Relaxed structures: Ccce AuSn4(010) on P63mc CdS(10-10)

2 cells of AuSn4(010) on 3 of CdS(10-10), with [100] along [0001]; the film is strained by +3.5% and −4.5% in the plane and +1.0% along its normal. The learned potential PET-MAD placed the film on the substrate, for up to three pairs of terminations. DFT then relaxed up to 6 Å on each side of the interface, with the rest of the substrate held and the rest of the film rigid, and the same atoms of each slab alone.

The strained slab of Ccce AuSn4(010) alone (8 Au and 32 Sn atoms), relaxed in r2SCAN+rVV10:
40
Lattice="0 6.7608 0 -12.4477 0 0 0 0 23.04" pbc="T T F"
Au -7.657 4.305 6.608
Au -1.433 4.305 6.608
Sn -9.339 2.333 7.058
Sn -3.115 2.333 7.058
Sn -12.196 6.276 7.051
Sn -5.972 6.276 7.051
Sn -12.17 2.374 7.185
Sn -5.947 2.374 7.185
Sn -9.365 6.235 7.192
Sn -3.141 6.235 7.192
Sn -9.743 2.057 9.949
Sn -3.52 2.057 9.949
Sn -11.802 6.547 9.945
Sn -5.579 6.547 9.945
Sn -6.646 3.145 9.971
Sn -0.422 3.145 9.971
Sn -8.679 5.457 9.978
Sn -2.455 5.457 9.978
Au -7.662 0.922 11.524
Au -1.438 0.922 11.524
Au -10.776 4.298 11.526
Au -4.552 4.298 11.526
Sn -11.774 2.071 13.102
Sn -5.55 2.071 13.102
Sn -8.675 3.158 13.067
Sn -2.451 3.158 13.067
Sn -6.646 5.449 13.062
Sn -0.422 5.449 13.062
Sn -9.77 6.528 13.108
Sn -3.546 6.528 13.108
Sn -6.258 2.84 15.903
Sn -0.034 2.84 15.903
Sn -9.037 5.763 15.916
Sn -2.813 5.763 15.916
Sn -9.087 2.912 15.964
Sn -2.864 2.912 15.964
Sn -12.435 5.695 15.96
Sn -6.211 5.695 15.96
Au -10.761 0.921 16.41
Au -4.537 0.921 16.41
